Relaxed structures: F-43m GaP(110) on R-3m Bi2Te2S(0001)

4 cells of GaP(110) on 5 of Bi2Te2S(0001), with [1-10] along [10-10]; the film is strained by −2.0% and −4.0% in the plane and +1.7% along its normal. The learned potential PET-MAD placed the film on the substrate, for up to three pairs of terminations. DFT then relaxed up to 6 Å on each side of the interface, with the rest of the substrate held and the rest of the film rigid, and the same atoms of each slab alone.

The interface (30 Bi, 40 Ga, 40 P, 15 S and 30 Te atoms), relaxed in r2SCAN+rVV10:
155
Lattice="0 7.3771 0 -10.648 -3.6886 0 0 0 61.44" pbc="T T F"
Te -10.642 -3.686 6.555
Te -8.512 0.003 6.555
Te -4.253 0.003 6.555
Te -6.383 3.692 6.555
Te -2.124 3.692 6.555
Bi -8.513 -2.454 8.326
Bi -10.643 1.235 8.326
Bi -6.384 1.235 8.326
Bi -2.124 1.235 8.326
Bi -4.254 4.924 8.326
S -10.643 -1.227 10.069
S -6.384 -1.227 10.069
S -8.514 2.462 10.069
S -4.254 2.462 10.069
S -2.125 6.15 10.069
Bi -8.518 0 11.793
Bi -4.259 0 11.793
Bi 0 0 11.793
Bi -6.389 3.689 11.793
Bi -2.13 3.689 11.793
Te -8.518 -2.459 13.57
Te -6.389 1.229 13.57
Te -2.13 1.23 13.57
Te -4.259 4.918 13.57
Te 0 4.918 13.57
Te -6.389 -1.23 16.75
Te -8.518 2.459 16.75
Te -4.259 2.459 16.75
Te 0 2.459 16.75
Te -2.13 6.148 16.75
Bi -8.518 0 18.527
Bi -4.259 0 18.527
Bi 0 0 18.527
Bi -6.389 3.689 18.527
Bi -2.13 3.689 18.527
S -8.518 -2.459 20.257
S -6.389 1.229 20.257
S -2.13 1.23 20.257
S -4.259 4.918 20.257
S 0 4.918 20.257
Bi -6.389 -1.23 21.987
Bi -8.518 2.459 21.987
Bi -4.259 2.459 21.987
Bi 0 2.459 21.987
Bi -2.13 6.148 21.987
Te -8.518 0 23.764
Te -4.259 0 23.764
Te 0 0 23.764
Te -6.389 3.689 23.764
Te -2.13 3.689 23.764
Te -8.518 -2.459 26.943
Te -6.389 1.229 26.943
Te -2.13 1.23 26.943
Te -4.259 4.918 26.943
Te 0 4.918 26.943
Bi -6.389 -1.23 28.72
Bi -8.518 2.459 28.72
Bi -4.259 2.459 28.72
Bi 0 2.459 28.72
Bi -2.13 6.148 28.72
S -8.533 -0.009 30.424
S -4.249 -0.013 30.413
S -10.639 3.688 30.449
S -6.383 3.695 30.481
S -2.15 3.686 30.471
Bi -6.386 1.196 32.131
Bi -8.524 -2.461 32.206
Bi -2.126 1.217 32.17
Bi -4.27 4.896 32.215
Bi -0.005 4.879 32.17
Te -8.486 2.432 33.883
Te -4.292 2.427 33.903
Te -6.401 -1.235 34.01
Te -0.041 2.446 33.977
Te -2.082 6.132 33.964
P -9.067 -3.137 36.879
P -9.059 0.557 36.874
P -3.74 0.552 36.875
P -3.741 4.247 36.884
Ga -7.851 -1.292 37.432
Ga -2.528 6.088 37.447
Ga -7.875 2.4 37.493
Ga -2.552 2.399 37.479
Ga -10.142 -3.126 38.982
Ga -10.142 0.549 38.976
Ga -4.82 0.554 38.978
Ga -4.818 4.245 38.983
P -6.215 -1.29 39.059
P -6.211 2.4 39.08
P -0.894 2.399 39.075
P -0.881 6.088 39.062
Ga -7.507 -1.288 41.023
P -8.899 0.553 40.99
P -3.574 0.553 40.989
Ga -7.514 2.399 41.033
Ga -2.19 2.399 41.032
P -8.897 4.246 40.992
P -3.573 4.247 40.993
Ga -2.181 6.088 41.022
Ga -10.162 -3.133 42.967
P -6.215 -1.289 42.966
Ga -10.162 0.555 42.967
Ga -4.838 0.555 42.967
P -6.215 2.4 42.966
P -0.891 2.4 42.966
Ga -4.838 4.244 42.967
P -0.891 6.089 42.966
Ga -7.5 -1.289 44.92
P -8.877 0.556 44.92
P -3.553 0.556 44.92
Ga -7.5 2.399 44.92
Ga -2.176 2.4 44.92
P -8.877 4.244 44.92
P -3.553 4.244 44.92
Ga -2.176 6.088 44.92
Ga -10.162 -3.133 46.874
P -6.215 -1.289 46.873
Ga -10.162 0.555 46.874
Ga -4.838 0.555 46.874
P -6.215 2.4 46.873
P -0.891 2.4 46.873
Ga -4.838 4.244 46.874
P -0.891 6.089 46.873
Ga -7.5 -1.289 48.827
P -8.877 0.556 48.827
P -3.553 0.556 48.827
Ga -7.5 2.399 48.827
Ga -2.176 2.4 48.827
P -8.877 4.244 48.827
P -3.553 4.244 48.827
Ga -2.176 6.088 48.827
Ga -10.181 -3.134 50.749
Ga -10.181 0.554 50.749
Ga -4.857 0.554 50.749
Ga -4.857 4.243 50.749
P -6.241 -1.29 50.798
P -6.241 2.399 50.798
P -0.917 2.399 50.798
P -0.917 6.087 50.798
P -8.882 0.552 52.698
P -3.558 0.552 52.698
P -8.882 4.241 52.698
P -3.558 4.241 52.698
Ga -7.497 -1.292 52.814
Ga -7.497 2.397 52.814
Ga -2.173 2.397 52.814
Ga -2.173 6.085 52.814
Ga -10.552 -3.139 54.286
Ga -10.552 0.55 54.286
Ga -5.228 0.55 54.286
Ga -5.228 4.238 54.286
P -6.399 -1.295 54.92
P -6.399 2.393 54.92
P -1.075 2.393 54.92
P -1.075 6.082 54.92

The strained slab of F-43m GaP(110) alone (40 Ga and 40 P atoms), relaxed in r2SCAN+rVV10:
80
Lattice="0 7.3771 0 -10.648 -3.6886 0 0 0 32" pbc="T T F"
P -9.062 -3.134 6.96
P -9.062 0.554 6.96
P -3.738 0.554 6.96
P -3.738 4.243 6.96
Ga -7.892 -1.29 7.606
Ga -7.892 2.399 7.605
Ga -2.568 2.398 7.606
Ga -2.568 6.087 7.606
Ga -10.148 -3.133 9.068
Ga -10.149 0.556 9.068
Ga -4.824 0.556 9.068
Ga -4.824 4.244 9.068
P -6.215 -1.289 9.183
P -6.215 2.4 9.183
P -0.891 2.4 9.183
P -0.891 6.089 9.183
Ga -7.514 -1.288 11.138
P -8.901 0.557 11.088
P -3.577 0.557 11.088
Ga -7.514 2.401 11.138
Ga -2.189 2.401 11.138
P -8.901 4.245 11.088
P -3.577 4.245 11.088
Ga -2.19 6.089 11.138
Ga -10.162 -3.131 13.069
P -6.214 -1.286 13.069
Ga -10.162 0.557 13.069
Ga -4.838 0.557 13.069
P -6.214 2.402 13.069
P -0.89 2.402 13.069
Ga -4.838 4.246 13.069
P -0.89 6.091 13.069
Ga -7.5 -1.287 15.022
P -8.876 0.558 15.022
P -3.552 0.558 15.022
Ga -7.5 2.402 15.022
Ga -2.176 2.402 15.022
P -8.876 4.246 15.022
P -3.552 4.246 15.022
Ga -2.176 6.09 15.022
Ga -10.162 -3.131 16.976
P -6.214 -1.286 16.976
Ga -10.162 0.557 16.976
Ga -4.838 0.557 16.976
P -6.214 2.402 16.976
P -0.89 2.402 16.976
Ga -4.838 4.246 16.976
P -0.89 6.091 16.976
Ga -7.5 -1.287 18.929
P -8.876 0.558 18.929
P -3.552 0.558 18.929
Ga -7.5 2.402 18.929
Ga -2.176 2.402 18.929
P -8.876 4.246 18.929
P -3.552 4.246 18.929
Ga -2.176 6.09 18.929
Ga -10.181 -3.132 20.851
P -6.241 -1.288 20.901
Ga -10.181 0.557 20.851
Ga -4.857 0.557 20.851
P -6.241 2.401 20.901
P -0.917 2.401 20.901
Ga -4.857 4.245 20.851
P -0.917 6.089 20.901
P -8.882 0.554 22.801
P -3.558 0.554 22.801
P -8.882 4.243 22.801
P -3.558 4.243 22.801
Ga -7.497 -1.29 22.916
Ga -7.497 2.399 22.916
Ga -2.172 2.399 22.916
Ga -2.172 6.087 22.916
Ga -10.552 -3.137 24.388
Ga -10.552 0.552 24.388
Ga -5.228 0.552 24.388
Ga -5.228 4.24 24.388
P -6.398 -1.293 25.022
P -6.398 2.395 25.022
P -1.074 2.395 25.022
P -1.074 6.084 25.022
